Relaxed crystal structures

In2Ga13RhO24 (P-1), relaxed in r2SCANh:
{"group": "P-1", "cell": {"a": 7.654, "b": 7.742, "c": 16.998, "alpha": 72.01, "beta": 75.45, "gamma": 67.01}, "sites": [["Rh", "2i", 0.2862, 0.037, 0.0208], ["In", "2i", 0.0215, 0.2919, 0.1458], ["In", "2i", 0.0235, 0.288, 0.6439], ["Ga", "2i", 0.0921, 0.0964, 0.3543], ["Ga", "2i", 0.0938, 0.0935, 0.8536], ["Ga", "2i", 0.1637, 0.6648, 0.0224], ["Ga", "2i", 0.1646, 0.6665, 0.5232], ["Ga", "2i", 0.2261, 0.4628, 0.2297], ["Ga", "2i", 0.2274, 0.4577, 0.7282], ["Ga", "2i", 0.2802, 0.04, 0.5178], ["Ga", "2i", 0.3495, 0.842, 0.2269], ["Ga", "2i", 0.3491, 0.8398, 0.7248], ["Ga", "2i", 0.4174, 0.4086, 0.3976], ["Ga", "2i", 0.4168, 0.4083, 0.8955], ["Ga", "2i", 0.4767, 0.2148, 0.1067], ["Ga", "2i", 0.4773, 0.2101, 0.6042], ["O", "2i", 0.0352, 0.3191, 0.2691], ["O", "2i", 0.036, 0.3152, 0.7674], ["O", "2i", 0.053, 0.2809, 0.0211], ["O", "2i", 0.0556, 0.2713, 0.5193], ["O", "2i", 0.1185, 0.8696, 0.0654], ["O", "2i", 0.1261, 0.8707, 0.5665], ["O", "2i", 0.1365, 0.8998, 0.3056], ["O", "2i", 0.1372, 0.8978, 0.804], ["O", "2i", 0.2168, 0.4643, 0.3437], ["O", "2i", 0.2175, 0.4592, 0.8422], ["O", "2i", 0.2261, 0.4475, 0.1109], ["O", "2i", 0.2255, 0.4448, 0.6095], ["O", "2i", 0.302, 0.0197, 0.4056], ["O", "2i", 0.3062, 0.0165, 0.903], ["O", "2i", 0.2994, 0.059, 0.1376], ["O", "2i", 0.3025, 0.0528, 0.6339], ["O", "2i", 0.3712, 0.6185, 0.4397], ["O", "2i", 0.371, 0.6159, 0.9388], ["O", "2i", 0.3706, 0.6405, 0.1849], ["O", "2i", 0.3723, 0.6347, 0.6845], ["O", "2i", 0.4456, 0.2293, 0.2215], ["O", "2i", 0.4461, 0.2243, 0.7194], ["O", "2i", 0.4645, 0.1915, 0.4864], ["O", "2i", 0.4638, 0.1961, 0.9869]]}
